Relaxed structures from a DFT study of CHCCCCH adsorbed on Mo(110)

They can include metastable forms and reference structures, such as a clean host or a free molecule. Learned potentials proposed many of the starting structures, and made any amorphous part.

A slab (C5H2Mo64), relaxed in rev-vdW-DF2 with the first 32 atoms held:
71
Lattice="10.9074 0 0 -3.6358 10.2836 0 0 0 22.5" pbc="T T F"
Mo 0 0 6
Mo 2.727 0 6
Mo 5.454 0 6
Mo 8.181 0 6
Mo -0.909 2.571 6
Mo 1.818 2.571 6
Mo 4.545 2.571 6
Mo 7.272 2.571 6
Mo -1.818 5.142 6
Mo 0.909 5.142 6
Mo 3.636 5.142 6
Mo 6.363 5.142 6
Mo -2.727 7.713 6
Mo 0 7.713 6
Mo 2.727 7.713 6
Mo 5.454 7.713 6
Mo 0.909 1.285 8.226
Mo 3.636 1.285 8.226
Mo 6.363 1.285 8.226
Mo 9.089 1.285 8.226
Mo 0 3.856 8.226
Mo 2.727 3.856 8.226
Mo 5.454 3.856 8.226
Mo 8.181 3.856 8.226
Mo -0.909 6.427 8.226
Mo 1.818 6.427 8.226
Mo 4.545 6.427 8.226
Mo 7.272 6.427 8.226
Mo -1.818 8.998 8.226
Mo 0.909 8.998 8.226
Mo 3.636 8.998 8.226
Mo 6.363 8.998 8.226
Mo 8.189 0.009 10.45
Mo 4.537 2.556 10.437
Mo 0.901 5.119 10.439
Mo -2.711 7.712 10.446
Mo 5.473 7.739 10.428
Mo 0.012 0.011 10.463
Mo 1.817 2.563 10.465
Mo 7.279 2.565 10.46
Mo 9.994 2.565 10.46
Mo 3.62 5.137 10.494
Mo 6.361 5.148 10.481
Mo 9.086 5.142 10.464
Mo -0.004 7.704 10.47
Mo 2.724 7.719 10.49
Mo -0.915 10.281 10.454
Mo 1.823 10.272 10.473
Mo 0.939 1.321 12.587
Mo 3.661 1.306 12.588
Mo 6.357 1.293 12.614
Mo 9.073 1.257 12.603
Mo 8.264 3.796 12.627
Mo 0.018 3.871 12.582
Mo -0.972 6.42 12.627
Mo 4.599 6.551 12.639
Mo -1.817 8.976 12.596
Mo 6.361 8.998 12.559
Mo 5.549 3.758 12.678
Mo 2.814 3.924 12.71
Mo 1.667 6.391 12.694
Mo 7.267 6.362 12.663
Mo 0.861 9.047 12.652
Mo 3.603 9 12.718
C 4.387 4.929 14.068
C 5.773 5.402 14.15
C 3.201 5.724 14.198
C 3.152 7.156 14.156
C 2.073 8.089 14.188
H 6.205 5.638 15.135
H 1.561 8.257 15.15

A slab (C5H2Mo64), relaxed in rev-vdW-DF2 with the first 32 atoms held:
71
Lattice="10.9074 0 0 -3.6358 10.2836 0 0 0 22.5" pbc="T T F"
Mo 0 0 6
Mo 2.727 0 6
Mo 5.454 0 6
Mo 8.181 0 6
Mo -0.909 2.571 6
Mo 1.818 2.571 6
Mo 4.545 2.571 6
Mo 7.272 2.571 6
Mo -1.818 5.142 6
Mo 0.909 5.142 6
Mo 3.636 5.142 6
Mo 6.363 5.142 6
Mo -2.727 7.713 6
Mo 0 7.713 6
Mo 2.727 7.713 6
Mo 5.454 7.713 6
Mo 0.909 1.285 8.226
Mo 3.636 1.285 8.226
Mo 6.363 1.285 8.226
Mo 9.089 1.285 8.226
Mo 0 3.856 8.226
Mo 2.727 3.856 8.226
Mo 5.454 3.856 8.226
Mo 8.181 3.856 8.226
Mo -0.909 6.427 8.226
Mo 1.818 6.427 8.226
Mo 4.545 6.427 8.226
Mo 7.272 6.427 8.226
Mo -1.818 8.998 8.226
Mo 0.909 8.998 8.226
Mo 3.636 8.998 8.226
Mo 6.363 8.998 8.226
Mo 4.523 2.55 10.436
Mo 7.249 2.538 10.435
Mo -1.795 5.174 10.435
Mo 0.93 5.163 10.437
Mo -2.714 7.74 10.436
Mo 4.532 10.256 10.437
Mo 2.711 0.011 10.481
Mo 10.891 0.011 10.487
Mo -0.906 2.569 10.455
Mo 1.802 2.583 10.487
Mo 3.652 5.13 10.487
Mo 6.36 5.144 10.455
Mo 0.006 7.721 10.478
Mo 2.743 7.701 10.481
Mo 5.47 7.702 10.487
Mo 1.812 10.275 10.478
Mo 8.181 3.857 12.504
Mo 3.611 1.309 12.604
Mo 6.344 1.261 12.581
Mo 2.727 3.856 12.625
Mo 1.843 6.404 12.604
Mo -0.892 6.453 12.581
Mo -1.849 9.014 12.604
Mo 0.909 8.998 12.603
Mo 3.666 8.982 12.604
Mo 6.363 8.998 12.626
Mo 0.865 1.316 12.713
Mo 9.072 1.251 12.66
Mo 5.428 3.828 12.66
Mo 0.025 3.884 12.661
Mo 4.588 6.397 12.713
Mo 7.29 6.461 12.661
C 9.229 3.111 14.206
C 7.129 4.597 14.206
C -0.514 2.291 14.268
C 5.967 5.42 14.267
C 8.178 3.853 14.691
H -0.118 2.013 15.256
H 5.571 5.699 15.254
